Relaxed structures from a DFT study of Ga on Si's site at the C core of the basal 30° Shockley partial in SiC (P63mc)

They can include metastable forms and reference structures, such as a clean host or a free molecule. Learned potentials proposed many of the starting structures, and made any amorphous part.

The defect in the dipole's cell (C448GaSi447, charge -1), relaxed in r2SCAN:
896
Lattice="19.1785 -20.1684 -0.681 18.2296 20.1684 0.7312 0 0 12.3107" pbc="T T T"
Si 20.817 -2.199 0.134
C 15.399 -0.333 0.086
Si 11.862 0.266 0.05
C 17.268 -17.957 0.191
Si 20.835 -17.333 0.194
C 20.886 -15.442 0.248
C 20.897 -5.353 0.243
Si 19.105 -4.729 0.23
C 19.052 -2.834 0.159
C 24.432 -2.799 0.186
Si 15.49 -2.219 0.193
Si 26.208 -2.137 0.197
C 15.551 -15.435 0.285
Si 19.114 -14.809 0.259
C 19.14 -12.913 0.29
C 24.5 -12.925 0.313
Si 15.585 -12.288 0.325
Si 20.926 -12.29 0.291
C 15.592 -10.404 0.325
C 20.932 -10.398 0.303
Si 17.369 -9.772 0.302
Si 22.715 -9.763 0.324
C 17.362 -7.88 0.285
C 22.706 -7.86 0.318
Si 15.582 -7.261 0.299
Si 20.918 -7.244 0.284
C 15.563 -5.377 0.272
Si 13.781 -4.756 0.31
Si 24.473 -4.696 0.279
C 13.743 -2.868 0.273
Si 10.247 -2.315 0.334
C 13.805 -12.904 0.364
C 10.257 -10.392 0.427
C 26.286 -10.397 0.383
Si 12.037 -9.774 0.376
C 12.033 -7.894 0.356
Si 10.252 -7.285 0.417
Si 26.285 -7.211 0.392
C 10.249 -5.415 0.42
C 26.28 -5.298 0.359
Si 28.071 -9.767 0.452
C 28.066 -7.852 0.477
Si 8.478 -4.783 0.494
Si 29.895 -4.698 0.544
C 8.483 -2.908 0.532
C 31.673 -5.349 0.597
C 29.94 -2.8 0.604
Si 4.999 -2.22 0.648
Si 8.647 0.248 0.572
C 3.219 -2.845 0.664
Si 31.754 -2.191 0.689
C 5.072 -0.329 0.745
C 31.88 -0.297 0.836
Si 3.326 0.313 0.775
Si 35.421 0.321 0.837
Si 30.142 0.344 0.91
C 8.777 2.079 0.891
C 3.422 2.203 0.871
Si 7.045 2.778 0.92
C 30.202 2.242 1.025
Si 33.739 2.845 0.961
C 7.089 4.686 0.997
Si 5.309 5.336 0.965
Si 7.111 7.864 1.042
Si 28.48 2.971 1.142
Si 10.693 5.309 1.134
Si 32.017 5.374 1.069
C 10.697 7.232 1.115
C 28.491 4.827 1.163
Si 26.71 5.42 1.241
C 26.709 7.297 1.232
Si 12.473 7.857 1.206
Si 28.488 7.904 1.173
C 12.468 9.76 1.217
Si 24.927 10.399 1.228
C 24.929 12.279 1.223
Si 12.473 12.923 1.249
C 24.999 2.252 1.316
C 12.498 4.682 1.265
C 23.183 4.752 1.323
Si 16.075 5.348 1.331
Si 21.404 5.372 1.344
C 16.054 7.246 1.286
C 21.385 7.264 1.311
Si 17.827 7.875 1.306
Si 23.154 7.896 1.285
C 17.819 9.765 1.293
C 23.15 9.775 1.266
Si 14.249 10.391 1.263
Si 19.597 10.398 1.293
C 14.255 12.293 1.282
C 19.604 12.292 1.299
Si 17.828 12.915 1.308
Si 23.159 12.908 1.269
C 17.853 14.805 1.339
C 23.173 14.789 1.3
Si 16.081 15.439 1.338
Si 21.411 15.431 1.336
Si 25.073 0.352 1.438
C 14.362 2.189 1.417
C 19.71 2.215 1.429
Si 12.533 2.774 1.375
Si 17.92 2.836 1.428
Si 23.224 2.864 1.373
C 17.867 4.726 1.36
C 16.132 17.334 1.399
Si 17.923 17.964 1.416
C 23.343 -0.297 1.527
Si 19.807 0.32 1.536
C 18.001 19.859 1.494
C 18.061 -0.322 1.576
Si 14.452 0.299 1.599
C 19.928 -17.959 1.719
Si 18.167 -17.329 1.738
C 16.394 -2.847 1.732
C 21.73 -2.822 1.696
Si 18.149 -2.21 1.686
Si 23.5 -2.182 1.69
C 12.669 -0.363 1.688
C 18.214 -15.439 1.793
Si 16.447 -14.806 1.823
Si 21.795 -14.816 1.797
C 21.818 -12.916 1.828
Si 18.252 -12.29 1.834
C 18.26 -10.402 1.84
Si 20.039 -9.768 1.838
C 14.694 -7.882 1.847
C 20.03 -7.872 1.825
Si 18.248 -7.253 1.817
C 18.225 -5.365 1.781
C 23.581 -5.333 1.82
Si 16.44 -4.739 1.793
Si 21.781 -4.718 1.776
C 27.207 -2.72 1.816
Si 12.828 -2.235 1.804
C 16.47 -12.913 1.854
Si 12.924 -12.275 1.914
Si 23.608 -12.295 1.851
C 12.928 -10.399 1.906
C 23.609 -10.395 1.869
Si 14.702 -9.771 1.867
Si 25.394 -9.759 1.914
C 25.387 -7.845 1.92
Si 12.913 -7.265 1.883
Si 23.597 -7.23 1.861
C 12.894 -5.381 1.866
Si 11.112 -4.756 1.943
Si 27.191 -4.654 1.904
C 11.066 -2.834 1.949
Si 9.364 -9.775 1.975
C 9.362 -7.9 1.961
Si 7.589 -7.276 2.022
Si 28.966 -7.223 2.034
C 7.598 -5.402 2.044
C 28.976 -5.316 2.051
Si 5.839 -4.749 2.104
Si 7.666 -2.253 2.118
Si 29.052 -2.159 2.144
Si 32.582 -4.722 2.16
C 5.875 -2.858 2.162
C 32.632 -2.824 2.227
Si 2.348 -2.208 2.214
C 7.824 -0.368 2.195
Si 34.432 -2.201 2.266
C 2.418 -0.314 2.291
Si 0.667 0.319 2.314
Si 6.03 0.29 2.276
Si 27.635 0.55 2.348
C 34.52 -0.306 2.364
Si 32.762 0.329 2.401
C 6.124 2.175 2.442
Si 4.35 2.818 2.429
C 29.274 -0.293 2.455
C 32.844 2.219 2.495
C 4.393 4.714 2.487
Ga 9.789 2.718 2.589
Si 31.092 2.861 2.566
C 31.125 4.75 2.614
C 9.792 4.757 2.633
Si 8.013 5.321 2.562
C 7.998 7.24 2.585
C 27.62 2.368 2.705
Si 29.37 5.418 2.694
C 29.377 7.295 2.703
Si 9.793 7.848 2.653
C 9.787 9.761 2.68
Si 11.569 10.394 2.747
Si 25.852 2.918 2.826
C 25.828 4.79 2.799
Si 13.391 5.327 2.804
Si 24.054 5.396 2.846
C 13.375 7.235 2.762
C 24.044 7.281 2.822
Si 15.152 7.865 2.813
Si 20.493 7.884 2.847
Si 25.818 7.903 2.777
C 15.146 9.761 2.808
C 20.486 9.77 2.83
C 25.816 9.776 2.759
Si 16.925 10.394 2.83
Si 22.262 10.402 2.81
C 11.57 12.304 2.773
C 16.933 12.292 2.842
C 22.268 12.289 2.811
Si 15.153 12.916 2.831
Si 20.496 12.915 2.839
C 11.727 2.103 2.922
C 22.358 2.229 2.931
C 15.193 4.713 2.871
C 20.529 4.736 2.895
Si 18.745 5.36 2.892
C 18.722 7.255 2.852
C 15.179 14.809 2.862
C 20.516 14.801 2.869
Si 18.75 15.436 2.887
C 18.794 17.33 2.944
C 26.055 -0.247 2.991
Si 22.446 0.335 3.047
C 17.045 2.206 2.978
Si 15.242 2.821 2.954
Si 20.578 2.847 2.954
C 15.406 -0.335 3.133
C 20.7 -0.312 3.094
Si 17.15 0.311 3.09
C 19.05 -2.834 3.24
Si 20.814 -2.199 3.214
C 17.268 -17.957 3.267
Si 20.837 -17.333 3.269
C 20.886 -15.442 3.325
Si 19.114 -14.81 3.336
C 15.563 -5.377 3.346
C 20.896 -5.354 3.322
Si 19.104 -4.729 3.309
C 13.743 -2.87 3.331
C 24.448 -2.787 3.262
Si 15.49 -2.221 3.258
Si 26.236 -2.118 3.281
Si 11.815 0.263 3.298
C 15.552 -15.434 3.362
C 13.806 -12.904 3.441
C 19.14 -12.914 3.368
C 24.497 -12.922 3.392
Si 15.585 -12.288 3.401
Si 20.926 -12.291 3.368
C 15.592 -10.404 3.4
C 20.931 -10.398 3.38
Si 17.369 -9.772 3.379
Si 22.715 -9.764 3.402
C 12.033 -7.894 3.433
C 17.362 -7.88 3.361
C 22.705 -7.862 3.396
Si 15.582 -7.261 3.376
Si 20.918 -7.245 3.363
C 26.282 -5.298 3.435
Si 13.782 -4.757 3.383
Si 24.479 -4.689 3.356
C 10.257 -10.391 3.505
C 26.286 -10.397 3.464
Si 12.037 -9.774 3.452
Si 28.071 -9.767 3.529
Si 10.253 -7.286 3.485
Si 26.285 -7.211 3.469
C 10.248 -5.418 3.491
C 28.067 -7.852 3.555
Si 8.477 -4.788 3.583
Si 29.894 -4.7 3.626
C 8.475 -2.919 3.645
Si 10.229 -2.307 3.597
C 31.673 -5.349 3.675
C 3.219 -2.845 3.736
C 29.936 -2.802 3.694
Si 5 -2.22 3.718
Si 31.748 -2.187 3.774
C 5.08 -0.328 3.79
Si 3.33 0.313 3.832
C 31.86 -0.293 3.932
Si 8.593 0.277 3.853
Si 35.423 0.321 3.914
C 3.424 2.202 3.946
Si 30.102 0.352 4.005
Si 7.047 2.796 4.033
Si 33.739 2.846 4.038
Si 5.305 5.34 4.042
C 30.205 2.24 4.109
C 7.082 4.698 4.075
Si 32.018 5.374 4.147
Si 7.111 7.864 4.117
C 10.223 -0.502 4.157
C 8.769 2.11 4.164
Si 28.474 2.927 4.229
C 28.486 4.802 4.245
Si 10.693 5.31 4.189
C 10.696 7.231 4.21
C 12.505 4.694 4.336
Si 26.712 5.415 4.319
C 26.71 7.294 4.31
Si 12.473 7.857 4.287
Si 28.487 7.906 4.251
C 12.468 9.76 4.295
C 23.15 9.775 4.343
Si 14.249 10.391 4.34
Si 24.927 10.4 4.305
C 24.929 12.28 4.299
Si 12.472 12.923 4.326
Si 23.159 12.909 4.344
C 24.999 2.261 4.39
Si 12.555 2.792 4.429
Si 23.225 2.866 4.448
C 17.866 4.725 4.439
C 23.183 4.753 4.4
Si 16.074 5.347 4.409
Si 21.404 5.373 4.421
C 16.053 7.246 4.364
C 21.385 7.265 4.388
Si 17.827 7.875 4.384
Si 23.154 7.896 4.362
C 17.819 9.765 4.371
Si 19.597 10.398 4.371
C 14.255 12.294 4.36
C 19.604 12.292 4.377
Si 17.828 12.915 4.386
C 17.853 14.805 4.417
C 23.174 14.79 4.372
Si 16.082 15.438 4.416
Si 21.411 15.432 4.411
Si 25.113 0.369 4.498
C 14.382 2.193 4.511
C 19.708 2.215 4.509
Si 17.918 2.834 4.509
C 16.133 17.334 4.477
Si 17.923 17.964 4.493
C 23.364 -0.289 4.588
Si 19.797 0.32 4.616
C 18.002 19.859 4.573
C 18.044 -0.32 4.657
Si 14.54 0.299 4.668
C 19.93 -17.96 4.796
Si 18.167 -17.33 4.815
C 16.383 -2.843 4.811
C 21.734 -2.82 4.771
Si 18.142 -2.208 4.765
Si 23.505 -2.174 4.762
C 12.857 -0.377 4.757
C 18.214 -15.44 4.87
Si 16.446 -14.806 4.901
Si 21.791 -14.812 4.875
C 16.47 -12.912 4.932
C 21.816 -12.913 4.906
Si 18.252 -12.29 4.912
Si 23.607 -12.295 4.929
C 18.259 -10.402 4.917
C 23.609 -10.395 4.948
Si 14.707 -9.777 4.944
Si 20.039 -9.768 4.916
C 14.705 -7.895 4.924
C 20.029 -7.872 4.903
Si 18.246 -7.253 4.894
Si 23.598 -7.23 4.938
C 12.928 -5.42 4.944
C 18.222 -5.364 4.859
C 23.582 -5.334 4.894
Si 16.435 -4.737 4.871
Si 21.784 -4.716 4.852
C 27.198 -2.73 4.898
Si 12.876 -2.26 4.883
Si 12.924 -12.274 4.991
C 12.928 -10.398 4.984
Si 25.394 -9.758 4.992
C 9.365 -7.893 5.04
C 25.387 -7.844 4.999
Si 12.93 -7.286 4.96
Si 11.153 -4.836 5.016
Si 27.189 -4.658 4.982
C 11.169 -3.009 5.019
Si 9.366 -9.771 5.053
Si 7.588 -7.278 5.1
Si 28.965 -7.225 5.113
C 7.59 -5.408 5.124
C 28.973 -5.32 5.13
Si 5.828 -4.757 5.182
Si 32.583 -4.723 5.237
C 5.84 -2.875 5.241
Si 7.6 -2.254 5.199
Si 29.022 -2.148 5.223
C 32.637 -2.827 5.303
Si 2.355 -2.208 5.291
Si 34.434 -2.201 5.342
C 7.608 -0.375 5.299
C 2.435 -0.314 5.367
C 34.526 -0.306 5.439
Si 0.675 0.318 5.391
Si 5.93 0.303 5.367
C 29.161 -0.262 5.515
Si 32.774 0.331 5.47
C 6.085 2.188 5.528
Si 4.33 2.83 5.511
C 32.847 2.221 5.572
Si 31.096 2.863 5.64
C 4.385 4.721 5.565
Si 8.006 5.308 5.632
Si 9.783 2.731 5.673
C 9.797 4.654 5.701
C 31.126 4.751 5.691
C 8.009 7.226 5.662
Si 9.795 7.853 5.732
C 27.591 2.372 5.779
Si 29.372 5.42 5.763
C 13.377 7.232 5.843
C 29.377 7.296 5.778
C 9.786 9.762 5.76
C 25.816 9.778 5.836
Si 11.569 10.394 5.824
C 10.245 -0.516 5.899
Si 25.838 2.928 5.9
C 25.822 4.797 5.878
Si 13.391 5.326 5.881
Si 24.051 5.4 5.923
C 18.722 7.255 5.929
C 24.042 7.284 5.899
Si 15.153 7.865 5.891
Si 20.494 7.884 5.925
Si 25.818 7.904 5.854
C 15.145 9.76 5.886
C 20.487 9.77 5.908
Si 16.925 10.394 5.907
Si 22.263 10.402 5.887
C 11.57 12.303 5.851
C 16.933 12.291 5.92
C 22.269 12.291 5.888
Si 15.153 12.915 5.909
Si 20.496 12.915 5.916
C 15.179 14.808 5.94
C 20.518 14.802 5.947
C 25.948 -0.285 6.047
C 11.64 2.154 5.959
C 22.362 2.23 6.009
Si 15.245 2.823 6.038
Si 20.58 2.847 6.032
C 15.193 4.715 5.954
C 20.53 4.736 5.972
Si 18.746 5.36 5.97
Si 18.751 15.437 5.965
C 18.797 17.331 6.022
Si 22.458 0.335 6.115
Si 27.59 0.554 6.142
C 17.046 2.206 6.064
C 15.401 -0.331 6.247
C 20.709 -0.311 6.167
Si 11.869 0.268 6.199
Si 17.148 0.312 6.19
C 17.267 -17.957 6.345
Si 20.832 -17.333 6.35
C 19.052 -2.834 6.315
C 24.432 -2.8 6.341
Si 20.817 -2.199 6.289
C 15.551 -15.434 6.44
C 20.885 -15.442 6.404
Si 19.113 -14.809 6.414
C 19.14 -12.913 6.446
Si 20.926 -12.29 6.447
C 17.362 -7.88 6.44
Si 20.918 -7.244 6.44
C 15.563 -5.377 6.427
C 20.897 -5.353 6.398
Si 19.105 -4.729 6.385
Si 24.473 -4.696 6.434
C 13.744 -2.866 6.433
Si 15.491 -2.218 6.35
Si 26.208 -2.137 6.353
C 13.805 -12.904 6.519
C 24.501 -12.926 6.469
Si 15.585 -12.288 6.48
C 15.592 -10.404 6.48
C 20.931 -10.398 6.458
C 26.287 -10.401 6.54
Si 12.037 -9.775 6.531
Si 17.369 -9.772 6.457
Si 22.714 -9.763 6.479
C 12.033 -7.894 6.511
C 22.705 -7.86 6.473
Si 15.582 -7.261 6.454
Si 26.284 -7.211 6.548
C 26.28 -5.298 6.515
Si 13.782 -4.756 6.467
Si 10.249 -2.315 6.49
C 10.257 -10.392 6.582
Si 28.071 -9.767 6.607
C 28.066 -7.852 6.634
Si 10.253 -7.285 6.572
C 10.25 -5.416 6.576
Si 8.479 -4.786 6.65
Si 29.895 -4.698 6.699
C 8.487 -2.912 6.69
Si 8.664 0.253 6.74
C 31.673 -5.349 6.752
C 3.217 -2.846 6.819
C 29.94 -2.8 6.759
Si 4.997 -2.222 6.803
Si 31.754 -2.191 6.845
C 5.068 -0.33 6.902
Si 3.323 0.312 6.931
C 31.88 -0.297 6.991
Si 35.42 0.321 6.991
C 3.416 2.202 7.028
Si 30.142 0.344 7.065
Si 7.05 2.784 7.09
Si 33.739 2.845 7.116
Si 5.305 5.336 7.118
C 8.849 2.117 7.152
C 30.202 2.242 7.18
C 7.089 4.685 7.15
Si 32.017 5.374 7.225
Si 7.114 7.859 7.195
Si 28.48 2.971 7.298
C 28.49 4.827 7.319
Si 10.695 5.293 7.273
C 10.691 7.214 7.281
Si 28.488 7.904 7.328
C 12.498 4.685 7.417
Si 26.71 5.42 7.396
C 16.055 7.247 7.442
C 26.709 7.297 7.387
Si 12.472 7.851 7.363
Si 23.154 7.896 7.44
C 12.465 9.755 7.373
C 17.819 9.766 7.449
C 23.15 9.775 7.421
Si 14.248 10.389 7.418
Si 19.597 10.399 7.448
Si 24.927 10.399 7.383
C 14.254 12.292 7.438
C 24.928 12.278 7.378
Si 12.472 12.923 7.404
Si 23.158 12.908 7.425
C 25 2.252 7.471
Si 12.521 2.784 7.509
Si 23.224 2.864 7.528
C 17.868 4.727 7.517
C 23.183 4.752 7.479
Si 16.077 5.35 7.487
Si 21.404 5.372 7.5
C 21.385 7.264 7.466
Si 17.828 7.876 7.462
C 19.604 12.292 7.455
Si 17.828 12.915 7.464
C 17.852 14.805 7.494
C 23.173 14.789 7.455
Si 16.081 15.438 7.494
Si 21.41 15.431 7.491
Si 25.073 0.352 7.593
C 14.345 2.19 7.582
C 19.711 2.216 7.587
Si 17.922 2.837 7.587
C 16.131 17.334 7.554
Si 17.922 17.964 7.571
C 18 19.859 7.649
C 18.062 -0.322 7.733
C 23.343 -0.297 7.683
Si 19.808 0.321 7.692
Si 18.15 -2.21 7.843
Si 23.5 -2.182 7.845
Si 14.452 0.299 7.757
C 19.924 -17.959 7.873
Si 18.164 -17.329 7.893
C 18.213 -15.439 7.948
C 18.226 -5.365 7.936
Si 16.441 -4.739 7.948
Si 21.782 -4.718 7.931
C 16.395 -2.847 7.889
C 21.73 -2.823 7.851
C 12.665 -0.353 7.851
Si 16.446 -14.805 7.979
Si 21.793 -14.816 7.952
C 16.47 -12.913 8.01
C 21.818 -12.916 7.983
Si 18.252 -12.29 7.99
Si 23.608 -12.295 8.006
C 18.259 -10.402 7.995
C 23.609 -10.396 8.024
Si 14.702 -9.771 8.022
Si 20.039 -9.768 7.994
C 14.694 -7.882 8.002
C 20.03 -7.872 7.98
Si 12.913 -7.266 8.038
Si 18.247 -7.253 7.972
Si 23.597 -7.23 8.017
C 12.894 -5.381 8.022
C 23.581 -5.334 7.975
C 27.207 -2.72 7.972
Si 12.828 -2.232 7.962
Si 12.924 -12.275 8.069
C 12.928 -10.399 8.061
Si 9.364 -9.775 8.13
Si 25.394 -9.76 8.069
C 9.362 -7.901 8.117
C 25.387 -7.846 8.076
Si 11.113 -4.757 8.098
Si 27.191 -4.654 8.059
C 11.067 -2.834 8.104
Si 7.589 -7.277 8.177
Si 28.965 -7.223 8.19
C 7.597 -5.404 8.199
C 28.976 -5.316 8.207
Si 5.838 -4.75 8.259
Si 32.582 -4.722 8.315
C 5.874 -2.859 8.316
Si 7.665 -2.259 8.269
Si 29.052 -2.159 8.299
C 7.823 -0.37 8.345
C 32.632 -2.824 8.383
Si 2.347 -2.209 8.369
Si 34.432 -2.201 8.421
C 2.414 -0.315 8.446
Si 6.023 0.286 8.428
C 34.52 -0.305 8.52
Si 0.665 0.319 8.47
Si 27.636 0.55 8.503
C 29.274 -0.293 8.61
Si 32.762 0.33 8.557
C 6.119 2.173 8.595
Si 4.341 2.818 8.582
C 4.392 4.713 8.642
C 32.844 2.22 8.65
Si 31.092 2.861 8.721
Si 8.002 5.306 8.714
C 8.008 7.223 8.74
Si 9.776 2.724 8.766
C 9.792 4.647 8.781
C 31.125 4.75 8.77
Si 29.37 5.418 8.85
Si 9.793 7.847 8.809
C 9.786 9.757 8.836
C 27.62 2.369 8.861
C 13.376 7.231 8.918
C 29.376 7.295 8.859
Si 25.818 7.903 8.933
C 25.816 9.776 8.914
Si 11.569 10.392 8.902
C 11.569 12.302 8.928
Si 25.852 2.917 8.981
C 15.192 4.714 9.026
C 25.828 4.791 8.954
Si 13.392 5.326 8.958
Si 18.746 5.361 9.048
Si 24.054 5.396 9.001
C 18.723 7.256 9.007
C 24.044 7.281 8.977
Si 15.153 7.865 8.968
Si 20.494 7.884 9.003
C 15.144 9.76 8.963
C 20.487 9.77 8.986
Si 16.925 10.394 8.985
Si 22.262 10.402 8.965
C 16.932 12.291 8.998
C 22.268 12.289 8.966
Si 15.153 12.915 8.986
Si 20.496 12.914 8.994
C 15.178 14.808 9.017
C 20.516 14.8 9.024
Si 18.749 15.436 9.042
C 26.055 -0.247 9.146
C 11.608 2.136 9.055
C 17.041 2.206 9.133
C 22.36 2.23 9.087
Si 15.238 2.823 9.109
Si 20.58 2.847 9.11
C 20.529 4.736 9.051
C 18.793 17.329 9.099
C 20.702 -0.312 9.25
Si 17.15 0.31 9.246
Si 22.447 0.335 9.203
C 15.405 -0.335 9.289
C 17.267 -17.956 9.423
Si 20.832 -17.333 9.423
C 19.051 -2.835 9.395
C 24.448 -2.787 9.417
Si 15.491 -2.222 9.414
Si 20.814 -2.199 9.369
Si 26.236 -2.118 9.436
C 15.552 -15.434 9.517
C 20.885 -15.442 9.481
Si 19.113 -14.809 9.492
C 19.14 -12.913 9.523
C 24.499 -12.923 9.547
Si 20.926 -12.29 9.524
C 20.931 -10.398 9.535
Si 17.369 -9.772 9.534
C 17.362 -7.88 9.516
Si 15.582 -7.261 9.531
Si 20.918 -7.245 9.518
C 15.563 -5.377 9.502
C 20.896 -5.354 9.477
Si 13.782 -4.757 9.539
Si 19.104 -4.729 9.464
Si 24.479 -4.69 9.511
C 13.743 -2.868 9.488
Si 11.791 0.256 9.451
C 13.806 -12.904 9.597
Si 15.585 -12.288 9.556
C 15.592 -10.404 9.555
C 26.287 -10.401 9.617
Si 12.037 -9.775 9.607
Si 22.714 -9.764 9.557
C 12.033 -7.895 9.588
C 22.705 -7.862 9.551
Si 10.253 -7.287 9.64
Si 26.285 -7.211 9.624
C 10.248 -5.419 9.646
C 26.282 -5.298 9.59
C 10.256 -10.391 9.661
Si 28.07 -9.767 9.684
C 28.066 -7.852 9.709
Si 8.476 -4.792 9.738
C 31.673 -5.349 9.83
Si 29.894 -4.7 9.781
C 8.473 -2.922 9.797
C 29.936 -2.802 9.849
Si 10.228 -2.316 9.751
C 3.218 -2.846 9.89
Si 4.998 -2.222 9.872
Si 31.749 -2.187 9.929
C 5.075 -0.329 9.941
Si 3.325 0.312 9.986
Si 8.59 0.263 9.989
C 31.86 -0.293 10.088
Si 35.422 0.321 10.07
C 3.417 2.202 10.097
Si 30.102 0.352 10.161
C 8.808 2.137 10.219
Si 7.033 2.799 10.173
Si 33.739 2.846 10.193
C 7.081 4.695 10.23
Si 5.301 5.341 10.198
C 10.216 -0.508 10.311
C 30.205 2.24 10.265
Si 32.018 5.374 10.302
Si 7.113 7.859 10.275
Si 28.475 2.927 10.385
C 28.486 4.802 10.4
Si 10.696 5.293 10.357
C 10.691 7.213 10.355
Si 12.472 7.85 10.441
Si 28.487 7.906 10.406
C 24.999 2.261 10.546
C 12.503 4.688 10.489
Si 26.712 5.415 10.475
C 16.054 7.246 10.519
C 21.385 7.265 10.543
C 26.71 7.294 10.465
Si 17.827 7.875 10.539
Si 23.154 7.896 10.518
C 12.465 9.754 10.451
C 17.819 9.765 10.526
C 23.15 9.775 10.499
Si 14.248 10.389 10.496
Si 19.597 10.398 10.526
Si 24.927 10.399 10.46
C 14.253 12.292 10.516
C 19.604 12.292 10.533
C 24.929 12.28 10.455
Si 12.472 12.923 10.482
Si 17.828 12.915 10.542
Si 23.159 12.908 10.5
C 23.173 14.79 10.527
Si 12.531 2.794 10.591
Si 23.225 2.866 10.603
C 17.866 4.725 10.594
C 23.183 4.753 10.556
Si 16.075 5.347 10.564
Si 21.405 5.373 10.577
C 17.853 14.804 10.572
Si 16.082 15.438 10.571
Si 21.41 15.431 10.566
C 16.132 17.334 10.632
Si 17.923 17.964 10.649
C 23.364 -0.289 10.743
Si 25.113 0.369 10.654
C 14.359 2.191 10.653
C 19.708 2.215 10.663
Si 17.918 2.835 10.662
C 18.001 19.859 10.728
C 18.044 -0.321 10.811
Si 14.535 0.297 10.82
Si 19.798 0.32 10.77
C 21.734 -2.82 10.926
Si 18.143 -2.209 10.92
Si 23.505 -2.174 10.917
C 12.846 -0.368 10.907
C 19.931 -17.96 10.951
Si 18.167 -17.33 10.971
C 18.214 -15.44 11.026
Si 21.79 -14.812 11.03
Si 18.246 -7.253 11.05
C 18.222 -5.365 11.014
C 23.582 -5.334 11.049
Si 16.436 -4.738 11.026
Si 21.784 -4.716 11.008
C 16.384 -2.844 10.966
Si 12.872 -2.259 11.036
Si 16.446 -14.806 11.057
C 16.47 -12.912 11.088
C 21.816 -12.913 11.061
Si 12.924 -12.274 11.146
Si 18.252 -12.29 11.067
Si 23.607 -12.295 11.085
C 12.928 -10.398 11.139
C 18.259 -10.402 11.073
C 23.609 -10.395 11.102
Si 14.707 -9.777 11.1
Si 20.039 -9.768 11.072
Si 25.394 -9.758 11.146
C 14.705 -7.895 11.08
C 20.029 -7.872 11.058
Si 12.93 -7.286 11.116
Si 23.598 -7.23 11.092
C 12.927 -5.421 11.099
Si 27.189 -4.658 11.138
C 27.198 -2.73 11.053
Si 9.366 -9.771 11.208
C 9.365 -7.893 11.195
C 25.387 -7.844 11.152
Si 11.153 -4.837 11.172
C 11.167 -3.01 11.173
Si 7.588 -7.278 11.256
Si 28.965 -7.225 11.267
C 7.589 -5.407 11.279
C 28.973 -5.32 11.285
Si 5.828 -4.757 11.337
Si 7.599 -2.254 11.348
Si 32.583 -4.723 11.392
C 5.839 -2.874 11.395
Si 2.355 -2.208 11.447
Si 29.022 -2.148 11.378
C 7.605 -0.372 11.434
C 32.637 -2.827 11.458
Si 34.434 -2.201 11.497
C 2.435 -0.314 11.523
Si 0.675 0.318 11.547
Si 5.925 0.303 11.516
C 34.526 -0.306 11.595
Si 32.774 0.331 11.626
C 29.161 -0.262 11.671
C 6.08 2.188 11.665
C 32.848 2.221 11.728
Si 4.327 2.83 11.657
C 4.385 4.721 11.72
Si 9.78 2.731 11.834
Si 31.096 2.863 11.795
C 31.126 4.751 11.846
Si 8.004 5.307 11.796
C 8.009 7.226 11.819
C 27.591 2.372 11.934
C 9.795 4.653 11.861
Si 29.372 5.42 11.919
C 29.377 7.296 11.933
Si 9.795 7.853 11.886
C 9.786 9.762 11.911
C 25.822 4.797 12.033
Si 13.389 5.321 12.044
C 13.376 7.229 11.996
Si 15.153 7.863 12.046
Si 25.818 7.904 12.01
C 15.145 9.759 12.041
C 25.816 9.778 11.991
Si 11.569 10.393 11.98
Si 22.263 10.402 12.043
C 11.57 12.303 12.006
C 22.269 12.291 12.044
C 10.239 -0.519 12.05
C 11.635 2.152 12.121
Si 25.838 2.928 12.056
C 15.192 4.713 12.106
C 20.53 4.735 12.127
Si 18.746 5.36 12.125
Si 24.051 5.4 12.079
C 18.722 7.255 12.085
C 24.043 7.284 12.055
Si 20.494 7.884 12.08
C 20.487 9.77 12.063
Si 16.925 10.393 12.063
C 16.932 12.291 12.075
Si 15.153 12.915 12.064
Si 20.496 12.915 12.072
C 15.179 14.808 12.095
C 20.518 14.802 12.102
Si 18.751 15.437 12.12
C 25.948 -0.285 12.202
C 17.044 2.205 12.212
C 22.362 2.229 12.163
Si 15.242 2.821 12.187
Si 20.58 2.846 12.186
C 18.797 17.331 12.177
C 20.709 -0.312 12.322
Si 17.146 0.311 12.342
Si 22.457 0.335 12.27
Si 27.59 0.554 12.297
